Relaxed structures from a DFT study of the aqueous cleavage of the Si-N bond of Si(NH2)2(OH)-NHSiH3 (a cluster model of silicon nitride) by HF with HCl; 3 further explicit waters, its parts already together

They can include metastable forms and fragments. Learned potentials proposed many of the starting structures.

The reactants' complex (1 Cl, 1 F, 17 H, 3 N, 4 O and 2 Si atoms, singlet), relaxed in B3LYP-D4 in a continuum of water:
28
pbc="F F F"
N 1.355 -0.28 -0.027
Si 0.456 1.25 0.33
N -1.226 0.668 -0.086
O 0.503 1.645 1.854
N 0.976 2.428 -0.753
Si 1.747 2.412 -2.324
F -0.801 0.843 3.646
Cl -0.27 -0.822 -2.729
O 0.24 -2.399 1.304
O -0.489 -3.518 -1.114
O -1.952 -0.933 2.147
H 1.001 -1.096 0.566
H 2.37 -0.203 0.12
H -1.213 0.156 -1
H -1.62 0.026 0.645
H -0.116 1.263 2.711
H 0.772 3.376 -0.421
H 2.505 1.149 -2.457
H 2.667 3.573 -2.377
H 0.772 2.53 -3.434
H -1.89 1.447 -0.187
H 1.192 -0.58 -1.013
H -0.06 -2.875 0.492
H -0.58 -1.997 1.673
H -0.479 -2.706 -1.675
H -1.403 -3.837 -1.155
H -1.623 -0.297 2.84
H -2.835 -1.222 2.423

The products' complex (1 Cl, 1 F, 17 H, 3 N, 4 O and 2 Si atoms, singlet), relaxed in B3LYP-D4 in a continuum of water:
28
pbc="F F F"
N -2.443 1.921 1.201
Si -0.699 1.156 0.823
N 1.077 0.506 0.533
O -1.001 1.424 -0.769
N 0.904 -1.73 -1.411
Si -0.601 -2.59 -1.437
F -0.059 2.394 1.695
Cl 0.794 1.07 -3.277
O 0.578 -2.174 2.24
O -1.179 -0.19 1.635
O 2.64 2.396 -1.131
H -2.637 1.969 2.206
H -3.198 1.368 0.783
H 1.077 -0.35 -0.065
H 1.548 0.259 1.408
H 0.553 -2.378 3.188
H 0.329 -3.005 1.804
H -0.671 -3.44 -0.222
H -1.7 -1.597 -1.426
H -0.798 -3.479 -2.618
H 1.753 -2.293 -1.332
H -2.538 2.872 0.832
H 1.678 1.204 0.06
H -0.537 -0.916 1.828
H 2.348 3.312 -1.004
H 1.03 -1.026 -2.15
H 2.108 2.069 -1.895
H -0.356 1.247 -1.496

An intermediate (1 Cl, 1 F, 17 H, 3 N, 4 O and 2 Si atoms, singlet), relaxed in B3LYP-D4 in a continuum of water:
28
pbc="F F F"
N 0.47 1.023 -0.572
Si 0.48 -0.936 -0.559
N -1.139 -0.831 0.336
O 0.361 -0.843 -2.218
N 1.916 -0.968 0.37
Si 2.732 -2.377 0.976
F 0.36 -2.632 -0.548
Cl -2.805 1.575 -1.102
O -1.75 2.886 1.573
O -1.077 1.043 -3.767
O -0.644 0.638 2.686
H -0.408 1.411 -0.951
H 0.587 1.439 0.359
H -1.013 -0.391 1.281
H -1.835 -0.231 -0.155
H 0.31 -1.699 -2.671
H 2.363 -0.085 0.611
H 3.197 -3.282 -0.105
H 3.921 -1.887 1.719
H 1.889 -3.169 1.906
H -1.568 -1.752 0.477
H 1.229 1.39 -1.156
H -1.086 3.552 1.336
H -2.089 2.551 0.71
H -1.701 1.301 -3.058
H -0.511 0.379 -3.321
H -1.148 0.411 3.482
H -1.039 1.486 2.361

An intermediate (1 Cl, 1 F, 17 H, 3 N, 4 O and 2 Si atoms, singlet), relaxed in B3LYP-D4 in a continuum of water:
28
pbc="F F F"
N 0.84 2.269 -1.768
Si 0.241 0.999 -0.388
N 1.715 -0.132 -0.999
O -1.051 2.018 0.093
N -0.132 -0.276 1.046
Si 0.297 0.178 2.731
F 1.367 1.751 0.659
Cl 1.44 -3.057 0.456
O -1.186 -2.554 -1.293
O -0.74 0.147 -1.521
O -2.84 -1.511 0.701
H 1.8 2.603 -1.635
H 0.782 1.885 -2.717
H 2.628 0.285 -0.79
H 1.68 -0.281 -2.012
H -0.815 2.69 0.747
H -2.34 -2.023 0.021
H -0.215 1.53 3.022
H 1.76 0.082 2.884
H -0.367 -0.808 3.615
H -0.988 -1.603 -1.475
H 0.24 3.099 -1.756
H 1.731 -1.083 -0.583
H 0.315 -1.199 0.866
H -1.65 0.477 -1.544
H -0.397 -2.855 -0.79
H -2.972 -2.131 1.434
H -1.143 -0.499 0.995

An intermediate (1 Cl, 1 F, 17 H, 3 N, 4 O and 2 Si atoms, singlet), relaxed in B3LYP-D4 in a continuum of water:
28
pbc="F F F"
N -0.83 1.12 0.319
Si 0.121 -0.57 0.575
N 1.213 -2.193 0.568
O -1.296 -1.479 0.305
N -0.035 -0.542 2.336
Si 1.005 0.194 3.479
F 1.571 0.327 0.622
Cl -2.042 -1.406 -2.832
O 1.038 1.759 -2.442
O 0.471 -0.561 -1.341
O -1.688 1.701 -2.557
H -1.665 1.12 0.91
H -0.26 1.916 0.621
H 2.139 -2.034 0.977
H 0.762 -2.923 1.126
H -1.662 -1.51 -0.599
H -0.277 -0.868 -1.924
H 2.393 -0.348 3.46
H 1.139 1.669 3.308
H 0.451 -0.046 4.84
H 0.081 1.899 -2.645
H -1.146 1.331 -0.638
H 1.365 -2.58 -0.368
H -0.861 -1.002 2.715
H 0.809 0.297 -1.747
H 1.482 1.709 -3.303
H -1.927 0.767 -2.765
H -2.351 2.253 -2.998

An intermediate (1 Cl, 1 F, 17 H, 3 N, 4 O and 2 Si atoms, singlet), relaxed in B3LYP-D4 in a continuum of water:
28
pbc="F F F"
N 2.481 -0.971 -0.552
Si 0.539 -0.928 -0.174
N -1.41 -1.061 0.051
O 0.769 -1.848 1.272
N 0.683 0.625 0.751
Si 1.168 0.725 2.41
F 0.414 -2.36 -1.131
Cl -3.643 -0.167 -2.44
O -1.42 1.726 -1.942
O 0.331 0.022 -1.686
O -1.555 2.301 0.579
H 3.027 -1.05 0.31
H 2.805 -0.131 -1.039
H -1.74 -0.497 0.838
H -1.976 -0.785 -0.766
H 0.693 -2.803 1.151
H -1.569 2.05 -0.987
H 1.324 2.17 2.737
H 2.466 0.073 2.742
H 0.129 0.171 3.312
H -2.234 1.163 -2.169
H 2.739 -1.771 -1.138
H -1.669 -2.028 0.264
H 1.112 1.363 0.188
H 0.293 -0.541 -2.473
H -0.611 0.992 -1.845
H -2.34 1.901 0.987
H -0.807 1.658 0.752
